Relaxed surfaces of CoFe3Si4 (P1)

Miller indices refer to the conventional cell with roughly a = 6.2 Å, b = 6.2 Å, c = 7.7 Å, alpha = 90.0°, beta = 90.0°, gamma = 120.0°. A slab's termination, or an adsorbate's site, needn't be the most stable one. Unless it was free, the lattice is the bulk crystal's, which may come from another functional.

A (01-1) slab (9 Co, 27 Fe and 36 Si atoms, net moment 40.5 μB), relaxed in r2SCAN with the first 24 atoms held:
72
Lattice="6.2462 0 0 3.1674 9.3721 0 0 0 26.2444" pbc="T T F"
Fe 0.675 1.56 11.515
Fe 3.868 4.662 11.501
Fe 6.983 7.808 11.545
Si 4.673 0.646 11.552
Si 1.586 3.676 11.595
Si 4.71 6.815 11.616
Si 2.118 0 12.433
Si 2.178 6.21 12.429
Fe 3.129 2.237 12.507
Si 5.274 3.089 12.461
Co 6.275 5.365 12.514
Fe 3.121 8.49 12.504
Co 7.148 3.13 13.739
Fe 7.169 9.325 13.69
Si 6.244 0.987 13.775
Si 3.163 4.076 13.824
Fe 4.01 6.225 13.75
Si 6.236 7.208 13.829
Si 2.576 1.545 14.626
Si 5.677 4.658 14.645
Fe 4.725 2.399 14.743
Co 7.818 5.526 14.718
Si 8.832 7.788 14.674
Fe 4.706 8.732 14.705
Si 1.604 3.859 7.048
Fe 0.8 1.633 7.15
Fe 3.852 4.73 7.099
Fe 7.022 7.838 7.141
Si 4.77 0.67 7.212
Si 4.697 6.941 7.165
Si 5.361 3.135 7.752
Si 2.264 6.227 7.908
Si 5.364 9.331 7.884
Fe 6.287 5.436 7.988
Fe 3.136 2.29 8.077
Co 3.189 8.486 8.08
Fe 7.107 3.089 9.25
Si 3.137 4.177 9.321
Fe 7.158 9.343 9.329
Si 6.222 0.921 9.424
Co 4.052 6.299 9.361
Si 6.266 7.19 9.44
Si 2.529 1.515 10.227
Fe 4.688 2.52 10.209
Si 5.685 4.735 10.155
Si 8.809 7.798 10.201
Fe 7.846 5.525 10.303
Co 4.715 8.675 10.299
Fe 0.702 1.539 15.947
Si 4.683 0.557 16.049
Si 1.589 3.688 16.035
Fe 3.853 4.68 15.979
Si 4.735 6.874 15.996
Fe 6.96 7.788 15.952
Si 2.181 6.253 16.829
Si 5.342 9.361 16.844
Co 3.109 2.233 16.892
Si 5.279 3.088 16.869
Fe 6.258 5.347 16.961
Fe 3.171 8.488 16.953
Fe 7.137 3.136 18.205
Fe 4.02 6.242 18.173
Co 7.157 9.331 18.161
Si 6.301 7.19 18.347
Si 6.251 0.931 18.374
Si 3.164 3.993 18.438
Si 2.516 1.488 19.035
Co 4.663 2.395 19.003
Fe 7.737 5.46 19.093
Si 8.623 7.766 19.124
Fe 4.625 8.586 19.123
Si 5.492 4.569 19.174

A (-111) slab (9 Co, 27 Fe and 36 Si atoms, net moment 37.9 μB), relaxed in r2SCAN with the first 24 atoms held:
72
Lattice="6.2545 0 0 -3.1784 9.3665 0 0 0 26.2107" pbc="T T F"
Co 2.254 0.002 11.498
Fe -0.848 3.13 11.528
Si 3.138 2.156 11.601
Si -0.071 5.282 11.607
Fe 2.169 6.213 11.553
Si 3.072 8.361 11.56
Si 0.591 1.578 12.404
Si 3.716 4.67 12.398
Si 0.525 7.786 12.409
Fe 4.702 0.679 12.508
Fe 1.549 3.855 12.508
Fe -1.623 6.929 12.485
Fe 2.429 1.556 13.718
Fe 2.375 7.866 13.715
Si 4.677 2.545 13.796
Co -0.723 4.686 13.758
Si 1.532 5.694 13.83
Si -1.586 8.774 13.812
Si 0.968 3.117 14.624
Si 4.078 6.269 14.623
Fe -0.031 0.856 14.681
Co 3.109 3.995 14.713
Fe -0.042 7.119 14.704
Si 0.846 9.364 14.675
Si 0.08 5.441 7.085
Si 3.066 8.423 7.127
Fe -0.909 9.364 7.126
Si 3.155 2.234 7.234
Fe -0.8 3.208 7.207
Co 2.232 6.253 7.237
Si 3.704 4.681 7.84
Si 0.669 7.791 7.79
Si 0.628 1.494 7.899
Fe 4.696 0.697 8.038
Fe 1.509 3.76 8.043
Fe -1.555 6.986 8.057
Fe -0.717 4.689 9.251
Fe 2.409 7.814 9.328
Co 2.434 1.564 9.367
Si 4.656 2.505 9.44
Si 1.569 5.638 9.368
Si -1.63 8.789 9.4
Si 0.981 3.129 10.199
Si 4.005 6.222 10.221
Fe -0.045 7.084 10.243
Si 0.921 9.348 10.17
Co -0.007 0.877 10.292
Fe 3.115 3.994 10.261
Co -0.906 3.146 15.916
Si 3.139 2.154 16.011
Si -0.015 5.286 16.049
Fe 2.257 6.258 15.956
Fe -0.982 9.361 16.014
Si 3.035 8.431 16.063
Si 0.546 1.614 16.796
Si 3.706 4.7 16.806
Si 0.583 7.805 16.84
Fe 4.681 0.701 16.908
Fe 1.545 3.828 16.946
Fe -1.615 6.948 16.87
Fe 2.345 1.561 18.156
Fe -0.768 4.662 18.199
Co 2.431 7.797 18.179
Si 4.661 2.46 18.354
Si 1.543 5.653 18.381
Si -1.6 8.683 18.435
Co -0.059 7.117 18.971
Si 0.825 9.263 19.034
Fe -0.048 0.845 19.114
Si 0.826 3.123 19.144
Fe 3.071 3.976 19.103
Si 4.012 6.287 19.06

A (1-20) slab (12 Co, 36 Fe and 48 Si atoms, net moment 52.3 μB), relaxed in r2SCAN with the first 42 atoms held:
96
Lattice="7.6493 0 0 0.0424 10.8133 0 0 0 26.3685" pbc="T T F"
Si 5.494 2.054 10.798
Co 2.19 3.492 10.829
Si 2.971 5.621 10.771
Fe 7.321 7.109 10.793
Si 0.456 9.228 10.798
Fe 4.84 10.712 10.833
Fe 7.277 0.489 11.497
Fe 4.759 4.134 11.501
Fe 2.249 7.69 11.528
Co 7.317 3.217 11.672
Fe 4.723 6.853 11.72
Fe 2.233 10.375 11.675
Si 6.467 5.44 12.345
Si 1.362 1.78 12.377
Fe 3.625 1.806 12.371
Co 1.082 5.401 12.373
Si 3.94 9.042 12.416
Fe 6.2 9.05 12.357
Si 0.425 7.547 12.945
Si 5.469 0.393 13.026
Si 2.985 3.934 12.959
Si 5.495 3.021 13.342
Si 2.984 6.629 13.388
Si 0.446 10.254 13.351
Si 2.949 0.219 13.907
Fe 7.299 1.707 13.929
Si 0.435 3.826 13.934
Si 5.515 7.466 13.934
Fe 4.818 5.31 13.969
Co 2.211 8.904 13.965
Fe 7.298 5.901 14.633
Fe 4.78 9.545 14.637
Fe 2.228 2.288 14.664
Fe 2.211 4.973 14.811
Co 7.338 8.628 14.808
Fe 4.701 1.451 14.856
Co 1.06 -0.001 15.509
Si 6.445 0.038 15.481
Fe 6.179 3.648 15.494
Si 1.382 7.191 15.514
Fe 3.645 7.217 15.508
Si 3.918 3.64 15.552
Si 5.582 3.206 7.048
Si 3.332 7.182 6.956
Si 0.456 10.261 7.13
Si 2.885 0.225 7.642
Si 5.697 7.432 7.645
Fe 7.22 1.62 7.695
Si 0.404 3.78 7.656
Fe 4.64 5.337 7.662
Co 2.219 8.955 7.777
Fe 4.678 9.484 8.287
Fe 2.19 2.324 8.367
Fe 2.266 5.072 8.448
Fe 7.349 5.908 8.445
Fe 4.777 1.406 8.47
Co 7.337 8.643 8.569
Si 1.407 7.284 9.141
Si 6.489 10.73 9.147
Si 3.912 3.584 9.172
Co 1.076 0.03 9.312
Fe 6.184 3.655 9.264
Fe 3.679 7.201 9.269
Si 0.378 2.149 9.813
Si 5.498 5.761 9.888
Si 2.975 9.365 9.856
Si 2.945 1.229 10.236
Si 0.434 4.82 10.239
Si 5.542 8.443 10.175
Si 0.415 2.14 16.075
Si 3.028 9.365 16.089
Si 5.47 5.789 16.182
Si 5.522 8.457 16.439
Si 2.952 1.286 16.52
Si 0.435 4.836 16.46
Co 2.192 3.483 17.027
Fe 7.289 7.103 17.008
Si 0.492 9.217 17.101
Fe 4.843 10.737 17.09
Si 5.557 2.065 17.169
Si 3.022 5.625 17.169
Fe 4.72 4.086 17.836
Fe 7.256 0.415 17.851
Co 7.372 3.186 17.895
Fe 2.255 7.742 17.924
Fe 2.272 10.429 17.924
Fe 4.819 6.95 18.104
Co 1.135 5.414 18.51
Si 6.55 5.263 18.591
Fe 6.29 9.075 18.614
Si 1.368 1.781 18.658
Fe 3.689 1.865 18.655
Si 3.977 9.125 18.817
Si 2.682 3.925 19.238
Si 0.203 7.351 19.253
Si 5.354 0.347 19.391

A (001) slab (6 Co, 18 Fe and 24 Si atoms, net moment 25.4 μB), relaxed in r2SCAN with the first 18 atoms held:
48
Lattice="6.2721 0 0 3.1278 5.4067 0 0 0 29.1442" pbc="T T F"
Fe 6.288 3.662 11.88
Si 0.034 0.053 12.161
Fe 4.018 0.514 12.99
Fe 1.584 1.728 13.008
Co 3.839 3.242 13.02
Si 5.703 2.166 13.76
Si 7.848 3.85 13.784
Si 5.294 4.873 13.77
Co 6.279 0.024 14.425
Si 3.136 1.81 14.719
Co 4.681 3.528 15.541
Fe 7.121 2.318 15.584
Fe 6.969 5.003 15.557
Si 1.609 0.253 16.313
Si 5.262 1.257 16.322
Si 2.551 3.97 16.334
Fe 3.142 1.845 16.982
Si 6.231 3.675 17.269
Si 3.35 1.982 6.985
Fe 7.302 2.432 7.799
Fe 6.87 5.069 7.881
Co 4.824 3.534 8.013
Si 5.342 1.307 8.346
Si 2.657 4.009 8.394
Si 1.534 0.285 8.497
Fe 3.178 1.82 9.393
Si 6.306 3.606 9.655
Fe 4.746 0.002 10.337
Fe 7.002 1.412 10.371
Fe 3.931 4.122 10.412
Si 2.549 0.365 11.241
Si 2.133 3.068 11.231
Si 4.753 2.071 11.255
Fe 6.946 1.476 18.097
Fe 4.047 4.164 18.097
Fe 7.807 5.331 18.118
Si 2.527 0.395 18.812
Si 2.161 3.105 18.82
Si 4.68 2.062 18.854
Fe 6.252 3.626 19.596
Si 6.225 0.021 19.742
Co 3.759 3.199 20.647
Fe 3.877 0.529 20.723
Fe 1.535 1.776 20.709
Si 5.155 4.85 21.43
Si 5.557 2.141 21.463
Si 7.899 3.909 21.454
Co 6.247 0.105 21.869

A (10-1) slab (9 Co, 27 Fe and 36 Si atoms, net moment 37.8 μB), relaxed in r2SCAN with the first 27 atoms held:
72
Lattice="6.2721 0 0 -3.1264 9.3499 0 0 0 27.1916" pbc="T T F"
Si -0.963 3.766 11.193
Co -1.576 5.987 11.275
Fe 0.673 9.22 11.493
Si 3.177 2.111 11.638
Fe 3.157 8.135 11.823
Si 5.631 1.107 11.91
Si 1.591 4.366 12.022
Fe 0.864 6.718 12.24
Fe 1.553 0.843 12.699
Si -0.995 7.933 12.684
Co 3.854 4.09 12.959
Si 3.151 6.304 13.153
Fe 0.031 2.916 13.27
Si -0.554 5.314 13.414
Si 1.624 8.502 13.51
Fe 4.023 1.472 13.69
Si 2.184 2.718 14.175
Fe 1.599 4.951 14.204
Fe -2.416 8.262 14.482
Si -0.028 1.076 14.584
Co 0.022 7.09 14.784
Si 2.565 0.142 14.88
Si 4.729 3.274 14.961
Fe 4.033 5.634 15.208
Si 2.181 6.875 15.617
Co 1.569 9.097 15.698
Fe 0.672 2.98 15.917
Fe 3.698 6.223 7.099
Si 3.389 8.537 7.249
Si -0.645 7.472 7.447
Si 4.81 1.153 7.573
Fe -0.015 5.196 7.593
Fe 4.193 3.523 7.739
Si 2.208 4.691 8.107
Fe 1.594 7.037 8.212
Co 0.739 0.937 8.64
Si 0.098 3.079 8.551
Fe 0.093 9.131 8.845
Si 2.636 2.139 8.86
Si -1.683 5.44 9.096
Fe -2.242 7.728 9.337
Si 2.208 8.989 9.707
Fe 4.767 1.875 9.822
Fe 0.731 5.125 9.981
Si -0.038 7.307 10.172
Co 3.125 3.977 10.315
Si 2.555 6.383 10.468
Si 1.596 0.156 10.566
Fe 0.867 2.568 10.751
Si 0.052 5.215 16.084
Fe 3.166 1.896 16.266
Si 2.494 4.232 16.375
Si -1.525 7.445 16.454
Fe 0.875 0.394 16.627
Si 5.304 1.658 17.091
Fe 4.701 3.934 17.156
Co 0.729 7.208 17.338
Si 3.121 0.037 17.519
Fe 3.185 6.001 17.768
Si 1.566 2.212 17.86
Si 2.615 8.364 17.894
Fe 0.855 4.64 18.207
Si -0.926 5.898 18.57
Fe -1.508 8.074 18.637
Fe 3.838 1.933 18.985
Co -0.042 0.85 19.122
Si 3.088 4.177 19.055
Si -0.484 3.115 19.26
Si 1.553 6.482 19.408
Fe 0.953 8.806 19.615
Co 1.646 2.732 19.922
Si 2.033 0.567 20.02

A (011) slab (9 Co, 27 Fe and 36 Si atoms, net moment 36.5 μB), relaxed in r2SCAN with the first 27 atoms held:
72
Lattice="6.2462 0 0 -3.1141 9.3881 0 0 0 27.1378" pbc="T T F"
Fe 3.754 0.09 11.221
Fe 1.558 3.414 11.494
Si 2.116 5.634 11.556
Fe 3.949 6.886 11.978
Si -1.608 9.211 12.095
Si -0.591 3.021 12.262
Co -0.033 5.435 12.382
Si 3.077 2.034 12.507
Fe 3.806 4.247 12.711
Si 5.197 0.441 12.996
Co 1.51 7.569 12.957
Fe 0.834 1.612 13.456
Si 1.524 4.01 13.673
Si -0.631 7.214 13.753
Fe 3.033 0.217 13.852
Si 3.101 6.247 14.031
Fe -2.466 8.475 14.179
Fe 4.618 2.374 14.35
Si -1.034 4.634 14.513
Co 0.839 5.855 14.896
Si 1.507 8.214 15.14
Si 2.497 2.034 15.231
Fe 3.067 4.396 15.333
Si -0.099 1.045 15.5
Fe 0.613 3.237 15.644
Fe -1.583 6.561 15.917
Si -1.025 8.781 15.98
Fe 4.703 0.426 7.119
Si 5.103 2.679 7.194
Fe 0.925 3.739 7.557
Si 1.543 6.045 7.727
Si 2.562 0.04 7.88
Co 3.019 2.305 8.046
Fe 0.611 1.226 8.138
Si 3.045 8.35 8.11
Co 4.7 4.426 8.6
Si -0.941 6.567 8.559
Fe 0.807 7.898 8.909
Si 4.634 0.902 9.276
Si 2.567 4.142 9.303
Fe 3.153 6.522 9.363
Si -0.035 3.118 9.657
Fe 0.69 5.298 9.796
Fe -1.603 8.613 9.915
Si 2.102 1.498 10.045
Co 3.974 2.715 10.517
Si -1.573 5.07 10.731
Si 2.468 8.239 10.787
Fe -0.028 1.222 10.893
Si -0.04 7.278 11.021
Fe 3.935 0.624 16.438
Si 4.66 3.03 16.536
Si 2.495 6.173 16.669
Co 3.045 8.575 16.821
Si -0.072 5.181 16.966
Fe 0.641 7.42 17.209
Co 1.508 1.307 17.298
Si 2.08 3.544 17.426
Fe 3.917 4.784 17.815
Si -1.744 7.079 18.06
Si 5.685 0.981 18.299
Fe -0.011 3.337 18.341
Fe 3.787 2.19 18.503
Si 3.069 0.034 18.609
Fe 1.519 5.519 18.899
Si 2.107 7.89 19.098
Co -2.19 8.946 19.239
Si 1.537 1.893 19.564
Fe -0.071 7.31 19.6
Si -0.743 5.038 19.678
Si 3.228 3.99 19.881
Fe 3.583 6.322 20.066

A (1-11) slab (9 Co, 27 Fe and 36 Si atoms, net moment 38.7 μB), relaxed in r2SCAN with the first 27 atoms held:
72
Lattice="6.2545 0 0 3.1279 9.3854 0 0 0 27.1548" pbc="T T F"
Fe 2.404 4.1 11.247
Fe 4.631 0.798 11.489
Si 7.206 7.948 11.574
Fe 5.381 6.687 12.007
Si 4.652 4.353 12.206
Si 0.525 1.153 12.272
Fe 3.086 8.153 12.404
Si 3.072 2.145 12.534
Fe 5.503 9.334 12.78
Si 7.198 3.761 13.02
Fe 7.778 6.002 13.016
Co 5.33 2.538 13.464
Si 4.668 0.157 13.67
Si 3.691 6.376 13.748
Co 3.084 3.968 13.877
Si 6.158 7.325 14.063
Co 5.506 5.098 14.214
Fe 1.524 1.809 14.438
Si 3.974 8.924 14.512
Fe 8.398 7.684 14.924
Si 7.761 5.364 15.188
Si 3.667 2.205 15.252
Fe 6.173 9.202 15.324
Si 6.214 3.154 15.531
Fe 5.505 0.958 15.666
Fe 4.606 7.042 15.908
Si 4.053 4.806 15.993
Si 0.972 1.582 7.028
Fe 1.466 3.824 7.195
Fe 5.279 0.486 7.58
Si 7.833 7.568 7.755
Si 3.627 4.232 7.932
Fe 3.104 1.88 7.986
Fe 5.531 2.992 8.199
Si 6.236 5.256 8.197
Fe 4.65 9.219 8.558
Si 4.075 6.982 8.698
Co 2.234 5.719 8.965
Si 3.712 0.05 9.311
Si 1.516 3.284 9.328
Co 6.234 7.121 9.418
Si 6.183 1.087 9.68
Co 8.684 8.243 9.841
Fe 4.658 4.988 10
Si 4.081 2.742 10.123
Fe 2.222 1.454 10.482
Si 6.795 5.316 10.81
Si 4.672 8.522 10.775
Fe 6.214 2.947 10.942
Si 3.108 6.284 11.112
Fe 2.222 3.576 16.463
Si 1.463 1.208 16.609
Si 6.767 7.399 16.695
Fe 6.212 4.968 16.906
Si 3.044 8.37 16.983
Fe 2.327 6.157 17.236
Fe 4.611 2.898 17.364
Si 4.054 0.631 17.46
Co 5.309 8.789 17.815
Si 4.723 6.486 18.058
Co 6.158 0.828 18.318
Si 6.762 3.141 18.391
Co 2.384 1.916 18.54
Si 2.965 4.099 18.651
Fe 7.746 8.059 18.946
Si 7.155 5.719 19.104
Fe 5.157 4.554 19.35
Si 4.572 2.171 19.602
Fe 3.148 6.239 19.642
Si 3.727 8.572 19.694
Si 2.921 0.163 19.908
Fe 5.617 7.253 20.057

A (01-2) slab (12 Co, 36 Fe and 48 Si atoms, net moment 53.2 μB), relaxed in r2SCAN with the first 35 atoms held:
96
Lattice="6.2462 0 0 0.0619 13.2707 0 0 0 26.7255" pbc="T T F"
Si 4.726 6.931 11.251
Si 5.712 11.275 11.325
Si 6.21 0.68 11.407
Fe 0.762 7.892 11.492
Fe 6.27 5.27 11.63
Co 1.607 12.069 11.683
Si 2.169 6.089 11.872
Fe 0.896 2.722 11.983
Si 1.604 9.883 12.32
Si 2.559 0.945 12.397
Si 3.139 3.669 12.409
Fe 3.878 10.843 12.584
Fe 4.68 1.824 12.742
Co 3.17 8.216 12.681
Si 5.318 9.041 12.883
Co 4.042 5.701 13.09
Si 4.735 12.924 13.329
Si 5.717 3.91 13.397
Si 0.057 6.564 13.486
Fe 0.675 0.527 13.599
Fe 6.262 11.165 13.715
Fe 1.62 4.677 13.793
Si 2.18 12.02 13.943
Fe 0.905 8.615 14.134
Si 1.586 2.494 14.381
Si 2.572 6.838 14.455
Si 3.131 9.514 14.537
Fe 3.868 3.456 14.622
Fe 3.129 0.834 14.76
Co 4.712 7.633 14.813
Si 5.274 1.652 15.001
Fe 4.064 11.556 15.113
Si 4.71 5.447 15.449
Si 5.727 9.779 15.527
Si 0.06 12.503 15.538
Si 6.244 2.289 7.169
Si 4.779 8.629 7.265
Fe 0.763 9.341 7.371
Fe 1.472 0.46 7.543
Fe 0.101 6.831 7.59
Si 2.289 7.682 7.578
Fe 0.933 4.321 7.873
Si 1.515 11.42 7.986
Si 2.691 2.437 8.055
Si 3.26 4.977 8.225
Fe 3.749 12.338 8.345
Fe 3.153 9.793 8.442
Co 4.753 3.232 8.611
Si 5.369 10.645 8.576
Fe 4.029 7.118 8.837
Si 4.759 1.032 9.111
Si 5.6 5.353 9.228
Fe 0.813 2.034 9.424
Si 6.253 8.124 9.382
Fe 1.604 6.207 9.491
Co 0.063 12.649 9.535
Si 2.145 0.18 9.781
Co 0.925 10.144 9.957
Si 2.592 8.374 10.232
Si 1.588 4.086 10.262
Si 3.178 10.978 10.381
Fe 3.792 4.943 10.515
Fe 3.135 2.321 10.598
Fe 4.71 9.126 10.658
Si 5.3 3.208 10.822
Fe 4.05 13.05 10.996
Fe 0.73 6.389 15.692
Co 0.032 3.772 15.786
Si 2.191 4.648 16.037
Fe 1.613 10.564 15.953
Co 0.882 1.254 16.195
Si 3.124 2.184 16.51
Si 1.557 8.377 16.545
Si 2.614 12.735 16.533
Fe 3.841 9.367 16.773
Fe 4.708 0.355 16.895
Fe 3.185 6.753 16.922
Si 5.382 7.575 16.999
Fe 4.083 4.168 17.346
Si 4.789 11.466 17.569
Si 5.745 2.472 17.667
Si 0.119 5.004 17.732
Co 1.629 3.202 17.847
Fe 0.723 12.355 17.799
Fe 6.261 9.679 17.885
Si 2.116 10.607 18.297
Fe 0.884 7.076 18.375
Si 1.463 1.064 18.609
Fe 3.755 1.808 18.709
Si 2.366 5.231 18.692
Fe 4.556 6.105 18.797
Co 3.165 12.674 18.828
Si 2.947 8.048 18.873
Si 5.317 0.095 19.202
Co 4.084 10.059 19.192
Si 5.444 8.205 19.522
